Relaxed surfaces of BaMg2O3 (Cmc21)

Miller indices refer to the conventional cell with roughly a = 10.7 Å, b = 6.1 Å, c = 5.5 Å. A slab's termination, or an adsorbate's site, needn't be the most stable one. Unless it was free, the lattice is the bulk crystal's, which may come from another functional.

A (110) slab (4 Ba, 8 Mg and 12 O atoms), relaxed in r2SCAN:
24
Lattice="5.5728 0 0 0 6.1466 0 0 0 24.7037" pbc="T T F"
O 0.887 1.339 7.94
Ba 0.175 5.101 7.938
Mg 2.752 1.139 8.164
O 3.243 5.473 8.475
O 3.726 2.353 9.258
Mg 0.084 2.089 9.561
Mg 2.908 4.038 9.79
O 0.934 3.839 10.034
O 0.247 0.781 11.064
Ba 2.996 0.883 11.355
Mg 0.104 4.973 11.447
O 3.74 4.557 11.523
O 0.954 4.595 13.181
Ba 0.21 2.122 13.349
Mg 2.891 4.179 13.257
O 3.033 2.224 13.64
O 3.721 5.312 14.669
Mg 0.121 5.113 14.914
Mg 2.87 0.916 15.142
O 0.939 0.652 15.445
O 0.457 3.679 16.228
Mg 5.539 1.865 16.54
O 3.674 1.666 16.764
Ba 2.962 4.051 16.765

A (100) slab (4 Ba, 8 Mg and 12 O atoms), relaxed in r2SCAN with the first 10 atoms held:
24
Lattice="5.5728 0 0 0 6.0777 0 0 0 24.5727" pbc="T T F"
O 3.744 0.748 10.143
O 0.957 5.33 10.143
O 0.957 2.291 11
O 3.744 3.787 11
Mg 2.885 2.044 11.33
Mg 0.099 4.033 11.33
Ba 0.18 1.229 13.243
O 3.03 1.506 13.243
O 0.244 4.572 13.243
Ba 2.966 4.848 13.243
Ba 3.024 1.759 7.885
Ba 0.238 4.319 7.885
O 0.245 1.739 7.954
O 3.031 4.338 7.954
Mg 0.107 1.032 9.806
Mg 2.893 5.045 9.806
Mg 2.899 2.06 15.221
Mg 0.113 4.017 15.221
O 0.96 2.268 15.476
O 3.746 3.81 15.476
O 3.822 0.746 16.319
O 1.036 5.332 16.319
Mg 0.117 0.892 16.483
Mg 2.904 5.186 16.483

A (010) slab (8 Ba, 16 Mg and 24 O atoms), relaxed in r2SCAN:
48
Lattice="5.5728 0 0 0 10.6857 0 0 0 26.4599" pbc="T T F"
Ba 2.412 0 7.658
O 3.593 2.152 7.894
O 3.593 8.534 7.894
Ba 5.57 5.343 8.381
O 0.159 0 9.07
Mg 5.064 1.833 9.062
Mg 2.791 3.382 9.147
O 3.094 5.343 9.107
Mg 2.791 7.304 9.147
Mg 5.064 8.853 9.062
O 0.887 3.173 9.419
O 0.887 7.513 9.419
O 4.009 2.824 10.719
O 4.009 7.862 10.719
Mg 0.227 3.474 11.266
Mg 0.227 7.212 11.266
Ba 0.541 0 11.662
O 0.165 5.343 11.791
Ba 3.055 5.343 11.868
O 3.235 0 12.129
Mg 3.169 1.941 12.235
Mg 3.169 8.744 12.235
O 1.303 2.483 12.543
O 1.303 8.203 12.543
O 4.089 2.483 13.917
O 4.089 8.203 13.917
Mg 0.382 1.941 14.225
Mg 0.382 8.744 14.225
O 0.448 0 14.331
Ba 0.269 5.343 14.592
O 2.952 5.343 14.669
Ba 3.328 0 14.798
Mg 3.013 3.474 15.194
Mg 3.013 7.212 15.194
O 1.222 2.824 15.74
O 1.222 7.862 15.74
O 3.673 3.173 17.041
O 3.673 7.513 17.041
Mg 0.005 3.382 17.313
Mg 0.005 7.304 17.313
O 2.945 0 17.39
Mg 2.278 1.833 17.398
O 0.307 5.343 17.353
Mg 2.278 8.853 17.398
Ba 2.784 5.343 18.078
O 0.806 2.152 18.566
O 0.806 8.534 18.566
Ba 5.198 0 18.802

A (310) slab (8 Ba, 16 Mg and 24 O atoms), relaxed in r2SCAN:
48
Lattice="5.5728 0 0 0 10.5668 0 0 0 26.5724" pbc="T T F"
Ba 2.935 6.968 7.81
O 0.497 6.795 8.022
O 0.858 0.321 8.129
Mg 2.691 0.2 8.421
Mg 2.793 3.46 8.704
O 3.659 1.778 8.876
O 0.939 3.527 8.962
Mg 0.062 1.795 9.101
Mg 0.138 5.285 9.213
O 3.695 5.043 9.299
Ba 0.145 8.897 9.401
O 3.032 9.101 9.376
O 0.962 5.805 10.966
O 0.236 1.369 11.072
Mg 2.889 5.456 11.089
Ba 2.959 1.569 11.424
Mg 2.908 8.697 11.391
O 3.795 7.027 11.796
O 1.029 8.79 11.952
Mg 0.135 7.063 12.199
Ba 0.206 3.742 12.291
O 3.061 3.982 12.445
Mg 0.135 10.494 12.37
O 3.815 10.014 12.541
O 1.028 0.473 14.032
O 0.274 6.505 14.128
Mg 2.921 10.56 14.203
Ba 2.992 6.745 14.282
Mg 2.921 3.424 14.373
O 3.815 1.697 14.621
O 1.009 3.46 14.776
Ba 0.173 8.918 15.148
Mg 0.121 1.79 15.181
Mg 0.103 5.031 15.483
O 3.022 9.118 15.501
O 3.748 4.682 15.606
O 0.246 1.386 17.196
Ba 2.932 1.59 17.172
O 0.909 5.444 17.273
Mg 2.924 5.202 17.36
Mg 2.848 8.692 17.471
O 3.726 6.96 17.61
O 0.872 8.709 17.696
Mg 0.007 7.028 17.868
Mg 5.477 10.287 18.151
O 3.644 10.166 18.443
O 3.284 3.692 18.551
Ba 0.148 3.519 18.763
